Relaxed structures from a DFT study of Si2H6 adsorbed on bare Si0.5Ge0.5(100), with buckled dimers (p(2×2))

They can include metastable forms and reference structures, such as a clean host or a free molecule. Learned potentials proposed many of the starting structures, and made any amorphous part.

A slab (Ge28H22Si30), relaxed in r2SCAN+rVV10 with the first 32 atoms held:
80
Lattice="11.0667 0 0 0 11.0667 0 0 0 31" pbc="T T F"
H 3.598 0.842 5.015
H 9.121 0.841 5.006
H 4.704 1.916 5.021
H 10.257 1.954 5.036
H 0.807 3.582 5.037
H 6.372 3.599 5.017
H 1.93 4.685 5.029
H 7.483 4.721 5.046
H 9.133 6.326 5.044
H 3.584 6.371 5
H 4.724 7.489 5.036
H 10.237 7.505 5.044
H 0.831 9.102 5.049
H 6.342 9.119 5.042
H 1.928 10.234 5.017
H 7.467 10.225 5.018
Ge 2.767 0 5.959
Ge 8.3 0 5.959
Si 0 2.767 5.959
Ge 5.533 2.767 5.959
Ge 2.767 5.533 5.959
Si 8.3 5.533 5.959
Si 0 8.3 5.959
Si 5.533 8.3 5.959
Si 1.383 1.383 7.343
Ge 6.917 1.383 7.343
Si 4.15 4.15 7.343
Ge 9.683 4.15 7.343
Si 1.383 6.917 7.343
Si 6.917 6.917 7.343
Ge 4.15 9.683 7.343
Ge 9.683 9.683 7.343
Si 5.526 0.002 8.727
Si 2.715 2.817 8.675
Si 0.053 5.503 8.691
Ge 5.547 5.527 8.722
Ge 2.773 8.259 8.738
Si 8.238 8.325 8.685
Ge 0.004 0.029 8.765
Ge 8.343 2.736 8.787
Ge 9.648 6.89 9.938
Ge 4.089 1.412 10.017
Si 1.358 4.129 10.139
Si 6.939 4.149 10.07
Si 1.439 9.696 10.052
Si 9.726 1.391 10.225
Ge 4.186 6.907 10.224
Ge 6.88 9.685 10.177
Ge 11.064 8.279 11.309
Ge 5.57 2.767 11.42
Si 8.286 5.561 11.353
Si 2.766 11.046 11.406
Ge 8.296 0.044 11.627
Si 0.057 2.734 11.582
Ge 2.764 5.461 11.608
Si 5.492 8.348 11.657
Si 6.938 6.857 12.83
Si 9.749 9.605 12.786
Si 1.52 1.351 12.897
Ge 9.582 4.133 12.857
Si 4.044 9.784 12.904
Ge 6.855 1.481 13.029
Ge 1.494 7.084 12.952
Ge 4.066 3.951 13.058
Si 10.54 6.135 13.641
Si 6.181 4.788 13.663
Si 0.655 10.412 13.75
Si 4.963 0.496 14.139
Ge 8.811 7.796 14.054
Ge 7.875 3.25 14.51
Ge 2.412 8.818 14.498
Ge 3.138 2.19 14.575
H 10.93 10.861 15.39
H 5.399 11.05 15.478
Si 8.646 8.69 16.256
H 7.379 9.459 16.363
Si 10.406 10.194 16.693
H 8.685 7.663 17.331
H 0.535 9.561 17.294
H 9.97 0.298 17.496

A slab (Ge28H22Si30), relaxed in r2SCAN+rVV10 with the first 32 atoms held:
80
Lattice="11.0667 0 0 0 11.0667 0 0 0 31" pbc="T T F"
H 3.598 0.842 5.015
H 9.121 0.841 5.006
H 4.704 1.916 5.021
H 10.257 1.954 5.036
H 0.807 3.582 5.037
H 6.372 3.599 5.017
H 1.93 4.685 5.029
H 7.483 4.721 5.046
H 9.133 6.326 5.044
H 3.584 6.371 5
H 4.724 7.489 5.036
H 10.237 7.505 5.044
H 0.831 9.102 5.049
H 6.342 9.119 5.042
H 1.928 10.234 5.017
H 7.467 10.225 5.018
Ge 2.767 0 5.959
Ge 8.3 0 5.959
Si 0 2.767 5.959
Ge 5.533 2.767 5.959
Ge 2.767 5.533 5.959
Si 8.3 5.533 5.959
Si 0 8.3 5.959
Si 5.533 8.3 5.959
Si 1.383 1.383 7.343
Ge 6.917 1.383 7.343
Si 4.15 4.15 7.343
Ge 9.683 4.15 7.343
Si 1.383 6.917 7.343
Si 6.917 6.917 7.343
Ge 4.15 9.683 7.343
Ge 9.683 9.683 7.343
Si 2.711 2.826 8.674
Si 0.042 5.518 8.698
Ge 5.543 5.518 8.723
Ge 2.772 8.255 8.74
Si 8.244 8.324 8.687
Si 5.541 11.062 8.719
Ge 0.007 0.031 8.764
Ge 8.349 2.719 8.79
Ge 4.087 1.394 9.986
Ge 9.637 6.899 9.966
Si 1.408 9.668 10.047
Si 1.354 4.146 10.138
Si 6.943 4.133 10.059
Si 9.735 1.384 10.241
Ge 4.188 6.905 10.228
Ge 6.897 9.692 10.177
Ge 5.526 2.768 11.407
Si 8.262 5.542 11.355
Ge 11.032 8.304 11.368
Si 2.749 11.048 11.358
Si 0.043 2.77 11.582
Ge 2.722 5.506 11.62
Si 5.541 8.321 11.638
Ge 8.356 11.057 11.659
Si 1.505 1.342 12.836
Si 4.052 9.742 12.849
Ge 9.611 4.214 12.862
Si 7.039 6.922 12.861
Si 9.695 9.511 12.944
Ge 6.986 1.53 13.033
Ge 4.078 4.015 13.035
Ge 1.452 7.104 13.006
Si 4.858 0.707 13.633
Si 6.191 4.891 13.644
Si 10.395 6.319 13.647
Si 0.626 10.438 13.77
Ge 3.133 2.204 14.504
Ge 7.885 3.353 14.515
Ge 8.692 7.857 14.475
Ge 2.426 8.863 14.525
H 9.076 0.536 15.277
H 0.353 10.988 15.45
H 0.164 3.583 15.544
Si 10.239 0.625 16.185
Si 10.964 2.776 16.758
H 10.046 10.799 17.356
H 1.128 2.642 17.574
H 9.891 3.399 17.572

A slab (Ge28H22Si30), relaxed in r2SCAN+rVV10 with the first 32 atoms held:
80
Lattice="11.0667 0 0 0 11.0667 0 0 0 31" pbc="T T F"
H 3.598 0.842 5.015
H 9.121 0.841 5.006
H 4.704 1.916 5.021
H 10.257 1.954 5.036
H 0.807 3.582 5.037
H 6.372 3.599 5.017
H 1.93 4.685 5.029
H 7.483 4.721 5.046
H 9.133 6.326 5.044
H 3.584 6.371 5
H 4.724 7.489 5.036
H 10.237 7.505 5.044
H 0.831 9.102 5.049
H 6.342 9.119 5.042
H 1.928 10.234 5.017
H 7.467 10.225 5.018
Ge 2.767 0 5.959
Ge 8.3 0 5.959
Si 0 2.767 5.959
Ge 5.533 2.767 5.959
Ge 2.767 5.533 5.959
Si 8.3 5.533 5.959
Si 0 8.3 5.959
Si 5.533 8.3 5.959
Si 1.383 1.383 7.343
Ge 6.917 1.383 7.343
Si 4.15 4.15 7.343
Ge 9.683 4.15 7.343
Si 1.383 6.917 7.343
Si 6.917 6.917 7.343
Ge 4.15 9.683 7.343
Ge 9.683 9.683 7.343
Si 2.71 2.826 8.67
Si 0.044 5.524 8.701
Ge 5.544 5.524 8.719
Ge 2.77 8.256 8.743
Si 8.242 8.323 8.688
Si 5.539 11.063 8.718
Ge 0.007 0.03 8.765
Ge 8.348 2.716 8.788
Ge 4.107 1.42 9.982
Si 6.964 4.159 10.047
Ge 9.657 6.926 9.974
Si 1.348 4.138 10.136
Si 1.43 9.694 10.052
Si 9.725 1.37 10.241
Ge 4.18 6.896 10.229
Ge 6.885 9.68 10.176
Ge 5.564 2.792 11.385
Si 8.298 5.548 11.351
Ge 0.004 8.327 11.391
Si 2.787 11.061 11.359
Si 0.041 2.748 11.574
Ge 2.735 5.472 11.619
Si 5.536 8.299 11.645
Ge 8.333 11.043 11.658
Si 1.489 1.32 12.839
Si 7.022 6.866 12.846
Si 4.032 9.714 12.849
Ge 9.589 4.151 12.875
Ge 6.923 1.519 12.978
Ge 4.065 3.959 13.035
Ge 1.431 7.044 13.005
Si 9.639 9.501 12.988
Si 6.183 4.82 13.63
Si 0.642 10.351 13.598
Si 10.381 6.241 13.658
Si 4.87 0.61 13.805
Ge 7.863 3.272 14.525
Ge 8.674 7.781 14.46
Ge 2.372 8.852 14.47
Ge 3.088 2.195 14.551
H 5.142 0.024 15.482
H 5.352 7.483 15.451
H 7.515 10.59 15.485
Si 6.287 10.412 16.289
Si 5.614 8.211 16.717
H 6.341 0.195 17.504
H 6.698 7.547 17.481
H 4.382 8.268 17.541

A slab (Ge28H22Si30), relaxed in r2SCAN+rVV10 with the first 32 atoms held:
80
Lattice="11.0667 0 0 0 11.0667 0 0 0 31" pbc="T T F"
H 3.598 0.842 5.015
H 9.121 0.841 5.006
H 4.704 1.916 5.021
H 10.257 1.954 5.036
H 0.807 3.582 5.037
H 6.372 3.599 5.017
H 1.93 4.685 5.029
H 7.483 4.721 5.046
H 9.133 6.326 5.044
H 3.584 6.371 5
H 4.724 7.489 5.036
H 10.237 7.505 5.044
H 0.831 9.102 5.049
H 6.342 9.119 5.042
H 1.928 10.234 5.017
H 7.467 10.225 5.018
Ge 2.767 0 5.959
Ge 8.3 0 5.959
Si 0 2.767 5.959
Ge 5.533 2.767 5.959
Ge 2.767 5.533 5.959
Si 8.3 5.533 5.959
Si 0 8.3 5.959
Si 5.533 8.3 5.959
Si 1.383 1.383 7.343
Ge 6.917 1.383 7.343
Si 4.15 4.15 7.343
Ge 9.683 4.15 7.343
Si 1.383 6.917 7.343
Si 6.917 6.917 7.343
Ge 4.15 9.683 7.343
Ge 9.683 9.683 7.343
Si 2.712 2.824 8.672
Si 0.042 5.517 8.699
Ge 5.548 5.516 8.727
Ge 2.765 8.264 8.737
Si 8.247 8.317 8.688
Si 5.543 11.061 8.717
Ge 11.065 0.042 8.761
Ge 8.35 2.719 8.791
Ge 4.101 1.405 9.982
Ge 9.647 6.9 9.975
Si 1.405 9.686 10.038
Si 1.346 4.135 10.136
Si 6.957 4.14 10.068
Ge 4.181 6.911 10.22
Ge 6.903 9.692 10.174
Si 9.728 1.386 10.253
Si 2.732 0.021 11.336
Ge 11.014 8.345 11.349
Ge 5.532 2.778 11.411
Si 8.277 5.545 11.374
Si 0.049 2.761 11.6
Ge 2.733 5.488 11.601
Si 5.549 8.308 11.629
Ge 8.35 11.047 11.669
Si 4.084 9.791 12.793
Si 1.498 1.322 12.854
Ge 9.591 4.172 12.901
Si 7.038 6.916 12.873
Ge 1.345 7.022 12.928
Ge 6.969 1.518 13.037
Ge 4.086 4.022 13.04
Si 9.724 9.531 12.955
Si 4.827 0.756 13.667
Si 6.199 4.879 13.657
Si 10.302 6.292 13.684
Si 0.449 10.629 14.049
Ge 2.25 8.96 14.134
Ge 3.097 2.248 14.515
Ge 8.663 7.893 14.476
Ge 7.871 3.311 14.551
H 3.996 7.213 16.13
Si 11.026 0.152 16.261
H 10.163 1.364 16.28
Si 3.01 8.316 16.289
H 10.306 10.104 16.931
H 1.206 0.435 17.018
H 3.671 9.467 16.954
H 1.874 7.842 17.119

A slab (Ge28H22Si30), relaxed in r2SCAN+rVV10 with the first 32 atoms held:
80
Lattice="11.0667 0 0 0 11.0667 0 0 0 31" pbc="T T F"
H 3.598 0.842 5.015
H 9.121 0.841 5.006
H 4.704 1.916 5.021
H 10.257 1.954 5.036
H 0.807 3.582 5.037
H 6.372 3.599 5.017
H 1.93 4.685 5.029
H 7.483 4.721 5.046
H 9.133 6.326 5.044
H 3.584 6.371 5
H 4.724 7.489 5.036
H 10.237 7.505 5.044
H 0.831 9.102 5.049
H 6.342 9.119 5.042
H 1.928 10.234 5.017
H 7.467 10.225 5.018
Ge 2.767 0 5.959
Ge 8.3 0 5.959
Si 0 2.767 5.959
Ge 5.533 2.767 5.959
Ge 2.767 5.533 5.959
Si 8.3 5.533 5.959
Si 0 8.3 5.959
Si 5.533 8.3 5.959
Si 1.383 1.383 7.343
Ge 6.917 1.383 7.343
Si 4.15 4.15 7.343
Ge 9.683 4.15 7.343
Si 1.383 6.917 7.343
Si 6.917 6.917 7.343
Ge 4.15 9.683 7.343
Ge 9.683 9.683 7.343
Si 2.707 2.83 8.67
Si 0.034 5.53 8.708
Ge 5.545 5.51 8.733
Ge 2.77 8.259 8.737
Si 8.251 8.314 8.69
Si 5.554 11.049 8.71
Ge 0.006 0.043 8.755
Ge 8.336 2.726 8.79
Ge 4.098 1.385 9.95
Ge 9.638 6.912 10.002
Si 1.386 9.666 10.033
Si 6.958 4.145 10.092
Si 1.354 4.154 10.14
Si 9.727 1.391 10.225
Ge 4.182 6.901 10.223
Ge 6.903 9.678 10.177
Si 2.774 11.03 11.303
Ge 5.502 2.747 11.395
Si 8.291 5.53 11.411
Ge 0.001 8.315 11.387
Si 11.064 2.809 11.568
Ge 2.68 5.557 11.628
Si 5.562 8.281 11.636
Ge 8.386 11.031 11.642
Si 1.435 1.296 12.71
Si 4.028 9.674 12.812
Ge 9.642 4.267 12.922
Si 7.087 6.95 12.919
Ge 7.034 1.526 13.001
Ge 4.165 4.136 12.978
Ge 1.328 7.086 13.005
Si 9.694 9.495 12.97
Si 4.994 0.544 13.601
Si 6.31 4.897 13.679
Si 0.641 10.414 13.749
Ge 3.229 2.144 14.077
Si 10.52 6.137 14.161
Ge 7.94 3.292 14.519
Ge 8.725 7.868 14.539
Ge 2.408 8.827 14.497
H 0.14 0.143 15.319
H 10.949 5.631 15.505
Si 2.442 2.206 16.326
H 1.852 3.542 16.604
Si 0.734 0.625 16.675
H 10.6 1.207 17.328
H 3.515 1.934 17.318
H 1.159 10.45 17.357

A slab (Ge28H22Si30), relaxed in r2SCAN+rVV10 with the first 32 atoms held:
80
Lattice="11.0667 0 0 0 11.0667 0 0 0 31" pbc="T T F"
H 3.598 0.842 5.015
H 9.121 0.841 5.006
H 4.704 1.916 5.021
H 10.257 1.954 5.036
H 0.807 3.582 5.037
H 6.372 3.599 5.017
H 1.93 4.685 5.029
H 7.483 4.721 5.046
H 9.133 6.326 5.044
H 3.584 6.371 5
H 4.724 7.489 5.036
H 10.237 7.505 5.044
H 0.831 9.102 5.049
H 6.342 9.119 5.042
H 1.928 10.234 5.017
H 7.467 10.225 5.018
Ge 2.767 0 5.959
Ge 8.3 0 5.959
Si 0 2.767 5.959
Ge 5.533 2.767 5.959
Ge 2.767 5.533 5.959
Si 8.3 5.533 5.959
Si 0 8.3 5.959
Si 5.533 8.3 5.959
Si 1.383 1.383 7.343
Ge 6.917 1.383 7.343
Si 4.15 4.15 7.343
Ge 9.683 4.15 7.343
Si 1.383 6.917 7.343
Si 6.917 6.917 7.343
Ge 4.15 9.683 7.343
Ge 9.683 9.683 7.343
Si 2.711 2.825 8.673
Si 0.042 5.525 8.702
Ge 5.545 5.516 8.725
Ge 2.771 8.254 8.742
Si 8.241 8.323 8.685
Si 5.541 11.061 8.718
Ge 0.008 0.037 8.759
Ge 8.349 2.716 8.79
Ge 4.108 1.414 9.983
Ge 9.653 6.929 9.972
Si 1.426 9.698 10.04
Si 1.348 4.138 10.137
Si 6.966 4.152 10.06
Si 9.729 1.372 10.242
Ge 4.178 6.892 10.231
Ge 6.885 9.678 10.175
Ge 5.556 2.779 11.408
Si 8.298 5.55 11.355
Ge 0.008 8.338 11.369
Si 2.784 11.057 11.357
Si 0.04 2.755 11.58
Ge 2.719 5.482 11.626
Si 5.541 8.29 11.641
Ge 8.35 11.03 11.652
Si 1.485 1.312 12.834
Ge 9.585 4.175 12.862
Si 7.027 6.872 12.859
Si 4.035 9.691 12.855
Ge 6.969 1.488 13.024
Ge 4.063 3.977 13.042
Ge 1.386 7.074 12.955
Si 9.642 9.481 12.985
Si 4.848 0.649 13.641
Si 6.186 4.829 13.635
Si 0.642 10.337 13.599
Si 10.405 6.209 13.816
Ge 3.127 2.155 14.502
Ge 7.882 3.293 14.519
Ge 8.639 7.818 14.517
Ge 2.36 8.826 14.478
H 1.99 5.026 15.348
H 10.895 1.977 15.535
H 10.717 5.646 15.505
Si 0.816 4.925 16.242
Si 0.101 2.758 16.766
H 1.006 5.79 17.433
H 1.181 2.119 17.559
H 9.942 2.863 17.593

A slab (Ge28H22Si30), relaxed in r2SCAN+rVV10 with the first 32 atoms held:
80
Lattice="11.0667 0 0 0 11.0667 0 0 0 31" pbc="T T F"
H 3.598 0.842 5.015
H 9.121 0.841 5.006
H 4.704 1.916 5.021
H 10.257 1.954 5.036
H 0.807 3.582 5.037
H 6.372 3.599 5.017
H 1.93 4.685 5.029
H 7.483 4.721 5.046
H 9.133 6.326 5.044
H 3.584 6.371 5
H 4.724 7.489 5.036
H 10.237 7.505 5.044
H 0.831 9.102 5.049
H 6.342 9.119 5.042
H 1.928 10.234 5.017
H 7.467 10.225 5.018
Ge 2.767 0 5.959
Ge 8.3 0 5.959
Si 0 2.767 5.959
Ge 5.533 2.767 5.959
Ge 2.767 5.533 5.959
Si 8.3 5.533 5.959
Si 0 8.3 5.959
Si 5.533 8.3 5.959
Si 1.383 1.383 7.343
Ge 6.917 1.383 7.343
Si 4.15 4.15 7.343
Ge 9.683 4.15 7.343
Si 1.383 6.917 7.343
Si 6.917 6.917 7.343
Ge 4.15 9.683 7.343
Ge 9.683 9.683 7.343
Si 2.707 2.829 8.669
Si 0.033 5.53 8.71
Ge 5.545 5.512 8.729
Ge 2.769 8.263 8.738
Si 8.246 8.318 8.686
Si 5.549 11.049 8.711
Ge 0.009 0.04 8.759
Ge 8.343 2.721 8.788
Ge 4.098 1.39 9.955
Ge 9.636 6.923 9.997
Si 1.399 9.676 10.046
Si 1.351 4.146 10.139
Si 6.968 4.15 10.076
Si 9.731 1.385 10.231
Ge 4.179 6.902 10.22
Ge 6.897 9.675 10.176
Si 2.774 11.05 11.333
Ge 5.526 2.748 11.374
Si 8.294 5.53 11.397
Ge 0.018 8.309 11.395
Si 0.001 2.8 11.579
Ge 2.689 5.54 11.617
Si 5.556 8.279 11.637
Ge 8.379 11.025 11.64
Si 1.414 1.294 12.772
Si 4.035 9.678 12.826
Ge 4.159 4.101 12.946
Ge 9.631 4.257 12.909
Si 7.06 6.914 12.905
Ge 7.031 1.523 12.995
Ge 1.325 7.046 13.006
Si 9.655 9.482 12.995
Si 4.993 0.553 13.624
Si 0.655 10.308 13.608
Si 6.285 4.866 13.672
Ge 3.231 2.152 14.114
Si 10.513 6.109 14.162
Ge 7.945 3.281 14.523
Ge 8.701 7.822 14.526
Ge 2.381 8.816 14.462
H 10.939 5.607 15.506
Si 2.802 2.574 16.412
H 1.614 3.465 16.487
H 5.017 4.813 16.532
H 2.489 1.289 17.093
H 5.85 2.648 17.202
Si 4.704 3.585 17.314
H 4.505 3.961 18.737

A slab (Ge28H22Si30), relaxed in r2SCAN+rVV10 with the first 32 atoms held:
80
Lattice="11.0667 0 0 0 11.0667 0 0 0 31" pbc="T T F"
H 3.598 0.842 5.015
H 9.121 0.841 5.006
H 4.704 1.916 5.021
H 10.257 1.954 5.036
H 0.807 3.582 5.037
H 6.372 3.599 5.017
H 1.93 4.685 5.029
H 7.483 4.721 5.046
H 9.133 6.326 5.044
H 3.584 6.371 5
H 4.724 7.489 5.036
H 10.237 7.505 5.044
H 0.831 9.102 5.049
H 6.342 9.119 5.042
H 1.928 10.234 5.017
H 7.467 10.225 5.018
Ge 2.767 0 5.959
Ge 8.3 0 5.959
Si 0 2.767 5.959
Ge 5.533 2.767 5.959
Ge 2.767 5.533 5.959
Si 8.3 5.533 5.959
Si 0 8.3 5.959
Si 5.533 8.3 5.959
Si 1.383 1.383 7.343
Ge 6.917 1.383 7.343
Si 4.15 4.15 7.343
Ge 9.683 4.15 7.343
Si 1.383 6.917 7.343
Si 6.917 6.917 7.343
Ge 4.15 9.683 7.343
Ge 9.683 9.683 7.343
Si 2.711 2.826 8.67
Si 0.043 5.522 8.701
Ge 5.545 5.522 8.722
Ge 2.772 8.255 8.741
Si 8.242 8.323 8.688
Si 5.54 11.062 8.718
Ge 0.004 0.031 8.762
Ge 8.347 2.718 8.79
Ge 4.106 1.418 9.981
Ge 9.651 6.919 9.973
Si 1.425 9.691 10.044
Si 1.349 4.138 10.136
Si 6.96 4.155 10.056
Si 9.726 1.371 10.242
Ge 4.183 6.899 10.23
Ge 6.887 9.681 10.178
Si 2.776 11.062 11.349
Ge 5.565 2.778 11.396
Si 8.29 5.551 11.361
Ge 0.006 8.317 11.379
Si 0.041 2.75 11.575
Ge 2.739 5.472 11.616
Si 5.535 8.306 11.648
Ge 8.34 11.041 11.66
Si 1.489 1.321 12.841
Si 4.023 9.727 12.836
Ge 9.595 4.159 12.876
Si 7.019 6.88 12.861
Ge 6.934 1.509 12.996
Ge 4.068 3.96 13.034
Ge 1.441 7.049 12.999
Si 9.655 9.494 12.973
Si 6.181 4.83 13.63
Si 0.655 10.345 13.599
Si 10.394 6.249 13.657
Si 4.87 0.611 13.813
Ge 7.863 3.287 14.522
Ge 8.691 7.79 14.463
Ge 2.388 8.849 14.471
Ge 3.088 2.201 14.552
H 5.901 8.9 15.243
H 8.892 0.086 15.46
H 5.216 0.151 15.502
Si 5.991 10.04 16.179
Si 8.123 10.856 16.692
H 5.154 9.794 17.38
H 7.939 1.027 17.49
H 8.82 9.834 17.509

A slab (Ge28H22Si30), relaxed in r2SCAN+rVV10 with the first 32 atoms held:
80
Lattice="11.0667 0 0 0 11.0667 0 0 0 31" pbc="T T F"
H 3.598 0.842 5.015
H 9.121 0.841 5.006
H 4.704 1.916 5.021
H 10.257 1.954 5.036
H 0.807 3.582 5.037
H 6.372 3.599 5.017
H 1.93 4.685 5.029
H 7.483 4.721 5.046
H 9.133 6.326 5.044
H 3.584 6.371 5
H 4.724 7.489 5.036
H 10.237 7.505 5.044
H 0.831 9.102 5.049
H 6.342 9.119 5.042
H 1.928 10.234 5.017
H 7.467 10.225 5.018
Ge 2.767 0 5.959
Ge 8.3 0 5.959
Si 0 2.767 5.959
Ge 5.533 2.767 5.959
Ge 2.767 5.533 5.959
Si 8.3 5.533 5.959
Si 0 8.3 5.959
Si 5.533 8.3 5.959
Si 1.383 1.383 7.343
Ge 6.917 1.383 7.343
Si 4.15 4.15 7.343
Ge 9.683 4.15 7.343
Si 1.383 6.917 7.343
Si 6.917 6.917 7.343
Ge 4.15 9.683 7.343
Ge 9.683 9.683 7.343
Si 2.709 2.827 8.672
Si 0.04 5.521 8.701
Ge 5.544 5.52 8.722
Ge 2.771 8.255 8.739
Si 8.244 8.323 8.689
Si 5.543 11.061 8.716
Ge 0.007 0.031 8.764
Ge 8.348 2.719 8.789
Ge 4.092 1.397 9.977
Ge 9.641 6.905 9.976
Si 1.41 9.67 10.047
Si 1.35 4.144 10.138
Si 6.949 4.141 10.056
Si 9.733 1.382 10.241
Ge 4.186 6.905 10.228
Ge 6.895 9.69 10.177
Si 2.761 11.049 11.348
Ge 5.524 2.78 11.393
Si 8.271 5.539 11.363
Ge 11.033 8.319 11.38
Si 0.044 2.763 11.583
Ge 2.718 5.507 11.617
Si 5.54 8.318 11.641
Ge 8.347 11.058 11.658
Si 1.514 1.33 12.822
Ge 9.611 4.199 12.878
Si 7.034 6.913 12.862
Si 4.049 9.738 12.851
Ge 6.968 1.537 13.012
Ge 4.069 4.011 13.029
Ge 1.448 7.102 13.005
Si 9.682 9.522 12.961
Si 4.844 0.709 13.633
Si 6.18 4.881 13.643
Si 10.395 6.307 13.647
Si 0.625 10.44 13.773
Ge 3.119 2.208 14.502
Ge 7.868 3.338 14.517
Ge 8.692 7.842 14.473
Ge 2.421 8.858 14.526
H 10.629 2.129 15.188
H 0.246 10.879 15.463
H 7.651 10.987 15.553
Si 10.581 1.008 16.151
Si 8.463 0.219 16.756
H 0.4 1.279 17.311
H 7.806 1.262 17.582
H 8.655 10.056 17.564

A slab (Ge28H22Si30), relaxed in r2SCAN+rVV10 with the first 32 atoms held:
80
Lattice="11.0667 0 0 0 11.0667 0 0 0 31" pbc="T T F"
H 3.598 0.842 5.015
H 9.121 0.841 5.006
H 4.704 1.916 5.021
H 10.257 1.954 5.036
H 0.807 3.582 5.037
H 6.372 3.599 5.017
H 1.93 4.685 5.029
H 7.483 4.721 5.046
H 9.133 6.326 5.044
H 3.584 6.371 5
H 4.724 7.489 5.036
H 10.237 7.505 5.044
H 0.831 9.102 5.049
H 6.342 9.119 5.042
H 1.928 10.234 5.017
H 7.467 10.225 5.018
Ge 2.767 0 5.959
Ge 8.3 0 5.959
Si 0 2.767 5.959
Ge 5.533 2.767 5.959
Ge 2.767 5.533 5.959
Si 8.3 5.533 5.959
Si 0 8.3 5.959
Si 5.533 8.3 5.959
Si 1.383 1.383 7.343
Ge 6.917 1.383 7.343
Si 4.15 4.15 7.343
Ge 9.683 4.15 7.343
Si 1.383 6.917 7.343
Si 6.917 6.917 7.343
Ge 4.15 9.683 7.343
Ge 9.683 9.683 7.343
Si 2.71 2.827 8.673
Si 0.042 5.525 8.703
Ge 5.541 5.519 8.722
Ge 2.769 8.257 8.744
Si 8.242 8.324 8.685
Si 5.539 11.06 8.717
Ge 0.008 0.036 8.762
Ge 8.35 2.718 8.788
Ge 4.101 1.407 9.981
Ge 9.651 6.928 9.973
Si 1.422 9.695 10.049
Si 1.35 4.141 10.139
Si 6.959 4.15 10.052
Si 9.732 1.377 10.241
Ge 4.177 6.895 10.231
Ge 6.885 9.679 10.176
Si 8.283 5.553 11.346
Ge 5.555 2.769 11.394
Ge 0.01 8.325 11.38
Si 2.774 11.063 11.367
Si 0.037 2.765 11.583
Ge 2.724 5.484 11.629
Si 5.538 8.294 11.644
Ge 8.353 11.034 11.647
Ge 9.574 4.191 12.847
Si 1.485 1.334 12.851
Si 7.027 6.879 12.863
Si 4.039 9.706 12.858
Ge 6.978 1.497 13.018
Ge 4.083 3.975 13.024
Ge 1.394 7.063 12.98
Si 9.645 9.488 12.981
Si 4.859 0.664 13.643
Si 6.2 4.83 13.638
Si 0.641 10.354 13.594
Si 10.397 6.213 13.824
Ge 3.145 2.174 14.511
Ge 7.895 3.293 14.52
Ge 8.638 7.833 14.517
Ge 2.357 8.847 14.476
H 0.405 3.447 15.277
H 3.361 5.697 15.499
H 10.76 5.755 15.526
Si 0.465 4.588 16.216
Si 2.595 5.408 16.736
H 10.69 4.327 17.41
H 3.294 4.381 17.548
H 2.422 6.645 17.535

A slab (Ge28H22Si30), relaxed in r2SCAN+rVV10 with the first 32 atoms held:
80
Lattice="11.0667 0 0 0 11.0667 0 0 0 31" pbc="T T F"
H 3.598 0.842 5.015
H 9.121 0.841 5.006
H 4.704 1.916 5.021
H 10.257 1.954 5.036
H 0.807 3.582 5.037
H 6.372 3.599 5.017
H 1.93 4.685 5.029
H 7.483 4.721 5.046
H 9.133 6.326 5.044
H 3.584 6.371 5
H 4.724 7.489 5.036
H 10.237 7.505 5.044
H 0.831 9.102 5.049
H 6.342 9.119 5.042
H 1.928 10.234 5.017
H 7.467 10.225 5.018
Ge 2.767 0 5.959
Ge 8.3 0 5.959
Si 0 2.767 5.959
Ge 5.533 2.767 5.959
Ge 2.767 5.533 5.959
Si 8.3 5.533 5.959
Si 0 8.3 5.959
Si 5.533 8.3 5.959
Si 1.383 1.383 7.343
Ge 6.917 1.383 7.343
Si 4.15 4.15 7.343
Ge 9.683 4.15 7.343
Si 1.383 6.917 7.343
Si 6.917 6.917 7.343
Ge 4.15 9.683 7.343
Ge 9.683 9.683 7.343
Si 2.715 2.819 8.668
Si 0.039 5.527 8.705
Ge 5.543 5.527 8.72
Ge 2.769 8.259 8.74
Si 8.239 8.325 8.691
Si 5.546 11.054 8.716
Ge 0.004 0.032 8.764
Ge 8.345 2.724 8.789
Ge 4.109 1.405 9.973
Ge 9.643 6.922 9.983
Si 1.419 9.685 10.049
Si 1.353 4.134 10.128
Si 6.956 4.161 10.054
Si 9.718 1.37 10.239
Ge 4.187 6.912 10.228
Ge 6.89 9.68 10.19
Si 2.805 11.028 11.34
Ge 5.579 2.755 11.364
Si 8.283 5.548 11.372
Ge 11.065 8.321 11.393
Si 0.03 2.763 11.565
Ge 2.723 5.494 11.601
Si 5.53 8.309 11.667
Ge 8.334 11.059 11.674
Si 1.455 1.274 12.781
Ge 9.591 4.161 12.889
Si 7.041 6.909 12.884
Si 4.04 9.74 12.87
Ge 6.887 1.503 12.989
Ge 4.165 4.044 12.955
Ge 1.419 7.04 13.009
Si 9.651 9.511 12.993
Si 0.67 10.301 13.629
Si 6.275 4.847 13.667
Si 10.368 6.259 13.675
Si 5.046 0.415 14.098
Ge 3.269 2.097 14.16
Ge 7.89 3.237 14.528
Ge 8.684 7.826 14.502
Ge 2.405 8.812 14.479
H 1.513 3.895 16.096
Si 2.471 2.775 16.29
Si 5.507 10.898 16.318
H 6.3 9.641 16.363
H 6.287 0.919 16.965
H 1.772 1.647 16.956
H 3.599 3.235 17.139
H 4.245 10.703 17.079
